Relaxed surfaces of Hf3TiN (C2/m)

Miller indices refer to the conventional cell with roughly a = 11.1 Å, b = 6.3 Å, c = 10.0 Å, beta = 90.0°. A slab's termination, or an adsorbate's site, needn't be the most stable one. Unless it was free, the lattice is the bulk crystal's, which may come from another functional.

A (20-1) slab (36 Hf, 12 N and 12 Ti atoms), relaxed in r2SCAN:
60
Lattice="6.3243 0 0 -3.1621 11.437 0 0 0 27.4786" pbc="T T F"
Hf 0 5.114 7.536
Hf -1.565 10.849 7.576
Hf 1.565 10.849 7.576
Ti 3.162 5.077 7.736
Hf 0 1.997 7.932
Hf -1.558 7.749 7.914
Hf 1.558 7.749 7.914
Ti 3.162 1.957 8.096
N 0 0.005 8.926
N -1.571 5.74 8.865
N 1.571 5.74 8.865
N 0 11.424 8.95
Ti 0 9.434 9.789
Hf 1.55 3.736 9.869
Hf 4.775 3.736 9.869
Hf 3.162 9.435 9.874
Ti 0 6.442 10.128
Hf 3.162 6.421 10.244
Hf 1.575 0.674 10.338
Hf 4.749 0.674 10.338
Hf -1.584 8.148 12.334
Hf 1.584 8.148 12.334
Hf 3.162 2.422 12.374
Ti 0 2.395 12.478
Hf 1.56 5.096 12.75
Hf 4.765 5.096 12.75
Hf 0 10.813 12.755
Ti 3.162 10.808 12.858
N 1.581 3.1 13.739
N 4.743 3.1 13.739
N 0 8.818 13.739
N 3.162 8.818 13.739
Ti 3.162 6.828 14.62
Hf 1.602 1.104 14.729
Hf 4.722 1.104 14.729
Hf 0 6.823 14.723
Ti 3.162 3.804 15.001
Hf 0 3.777 15.105
Hf -1.584 9.488 15.145
Hf 1.584 9.488 15.145
Hf 1.587 5.525 17.14
Hf 4.737 5.525 17.14
Hf 3.162 11.215 17.234
Ti 0 11.194 17.351
Hf 1.612 2.463 17.61
Hf 4.712 2.463 17.61
Hf 3.162 8.201 17.605
Ti 0 8.202 17.69
N 0 6.212 18.528
N 1.591 0.459 18.614
N 4.733 0.459 18.614
N 3.162 6.194 18.553
Ti 0 4.242 19.383
Hf 3.162 4.202 19.546
Hf -1.558 9.887 19.564
Hf 1.558 9.887 19.564
Ti 0 1.122 19.742
Hf 3.162 1.085 19.943
Hf -1.565 6.787 19.903
Hf 1.565 6.787 19.903

A (201) slab (36 Hf, 12 N and 12 Ti atoms), relaxed in r2SCAN with the first 20 atoms held:
60
Lattice="6.3243 0 0 3.1621 11.4855 0 0 0 27.4776" pbc="T T F"
Ti 3.162 8.506 12.314
Hf 1.563 2.818 12.369
Hf 4.762 2.818 12.369
Hf 6.324 8.599 12.378
Hf 6.324 0.23 12.757
Ti 3.162 0.323 12.822
Hf 4.762 6.011 12.767
Hf 7.887 6.011 12.767
Hf 3.162 4.226 14.801
Hf 4.746 9.938 14.786
Hf 7.903 9.938 14.786
Ti 6.324 4.29 14.874
N 0 0 14.975
N 3.162 0 14.975
N 1.581 5.743 14.975
N 4.743 5.743 14.975
Ti 3.162 7.196 15.076
Hf 6.324 7.26 15.149
Hf 1.584 1.548 15.164
Hf 4.74 1.548 15.164
Hf 1.611 0.087 7.643
Hf 4.713 0.087 7.643
Hf 3.162 5.91 7.608
Ti 6.324 5.779 7.823
Hf 1.626 3.341 7.981
Hf 4.699 3.341 7.981
Hf 6.324 9.025 7.984
Ti 3.162 9.14 8.142
Hf 6.324 1.538 9.965
Hf 4.742 7.263 9.981
Hf 7.907 7.263 9.981
Ti 3.162 1.633 10.052
N 1.577 3.078 10.157
N 4.747 3.078 10.157
N 3.162 8.843 10.208
N 6.324 8.834 10.165
Ti 6.324 4.513 10.299
Hf 3.162 4.61 10.318
Hf 4.754 10.392 10.371
Hf 7.895 10.392 10.371
Ti 6.324 11.163 17.118
Hf 1.588 5.483 17.19
Hf 4.737 5.483 17.19
Hf 3.162 11.251 17.203
Hf 3.162 2.885 17.549
Ti 6.324 2.958 17.593
Hf 4.721 8.664 17.56
Hf 7.928 8.664 17.56
Hf 1.58 1.14 19.51
Hf 4.744 1.14 19.51
Ti 3.162 6.996 19.523
Hf 6.324 6.951 19.64
Ti 6.324 9.829 19.739
N 3.162 2.659 19.914
N 6.324 2.658 19.889
Hf 1.572 4.135 19.914
Hf 4.753 4.135 19.914
N 4.752 8.429 19.886
N 7.896 8.429 19.886
Hf 3.162 9.857 19.96

A (11-1) slab (36 Hf, 12 N and 12 Ti atoms), relaxed in r2SCAN with the first 20 atoms held:
60
Lattice="6.3427 0 0 -3.1967 11.4415 0 0 0 27.5442" pbc="T T F"
Ti -1.683 8.102 12.319
Hf 3.192 2.376 12.394
Hf 1.613 8.077 12.438
Ti 0.114 2.348 12.467
N 1.613 3.922 12.593
N 3.186 9.643 12.593
Ti 3.112 5.496 12.72
Hf -1.583 11.208 12.749
Hf 0.035 5.469 12.793
Ti 1.713 11.184 12.868
Hf 1.618 3.681 14.799
Hf 4.793 3.676 14.808
Hf 0.055 9.37 14.819
Hf 3.166 9.414 14.779
N 0.037 5.23 15.002
N 1.61 10.95 15.002
Hf 3.251 1.046 15.226
Hf 0.018 1.09 15.186
Hf -1.544 6.778 15.206
Hf 1.623 6.784 15.197
Hf 4.761 5.497 7.637
Hf 3.163 11.239 7.648
N 4.795 1.292 7.732
N -0.018 7.03 7.703
Ti 1.424 5.491 7.752
Ti 0.157 11.176 7.804
Hf 1.518 8.584 7.915
Hf 3.234 2.813 8.005
Ti -0.138 2.913 8.015
Ti -1.463 8.557 8.156
Hf 1.646 1.019 9.944
Hf 4.822 1.081 10.045
Hf -0.025 6.795 10
Hf 3.194 6.751 9.96
N 3.198 2.621 10.175
N -1.581 8.343 10.216
Hf 1.618 4.154 10.398
Hf 4.78 4.176 10.358
Hf 0.003 9.903 10.413
Hf 3.201 9.88 10.393
Ti 1.504 10.705 17.138
Hf 0.038 4.991 17.224
Ti 3.283 4.984 17.282
Hf -1.55 10.699 17.255
N 3.234 0.811 17.403
N -1.55 6.537 17.401
Ti 1.755 2.364 17.627
Hf 4.809 2.401 17.587
Ti -0.051 8.139 17.598
Hf 3.196 8.09 17.57
Hf 0.132 0.552 19.558
Hf 3.202 0.602 19.557
Hf -1.556 6.333 19.56
Hf 1.69 6.28 19.59
N 1.669 2.139 19.875
Hf 3.223 3.692 19.89
N 3.201 7.856 19.889
Hf 1.627 9.391 19.851
Hf 0.125 3.643 19.952
Hf -1.575 9.398 19.957

A (100) slab (24 Hf, 8 N and 8 Ti atoms), relaxed in r2SCAN with the first 16 atoms held:
40
Lattice="6.3243 0 0 0 10.0563 0 0 0 25.9644" pbc="T T F"
Hf 1.599 3.694 11.121
Hf 4.725 3.694 11.121
Hf 1.578 8.76 11.153
Hf 4.746 8.76 11.153
N 0 10.029 12.06
N 3.162 10.029 12.06
Hf 1.578 1.241 12.966
Hf 4.746 1.241 12.966
Hf 1.599 6.307 12.998
Hf 4.725 6.307 12.998
Ti 0 8.714 13.795
Hf 0 3.766 13.93
Hf 3.162 8.765 13.896
Ti 3.162 3.787 14.024
N 1.581 5.014 14.809
N 4.743 5.014 14.809
Hf 1.565 6.287 7.554
Hf 4.76 6.287 7.554
Hf 3.162 3.796 8.412
Hf 0 8.741 8.427
Ti 0 3.868 8.605
Ti 3.162 8.526 8.56
N 1.597 4.989 9.302
N 4.727 4.989 9.302
Ti 3.162 6.168 10.135
Hf 3.162 1.213 10.191
Hf 0 6.267 10.189
Ti 0 1.259 10.338
Ti 0 6.23 15.494
Hf 0 1.307 15.725
Hf 3.162 6.257 15.654
Ti 3.162 1.355 15.771
Hf 1.609 3.782 16.606
Hf 4.715 3.782 16.606
Hf 1.576 8.863 16.563
Hf 4.748 8.863 16.563
N 3.162 9.992 17.637
N 0 9.99 17.693
Hf 1.609 1.188 18.299
Hf 4.715 1.188 18.299
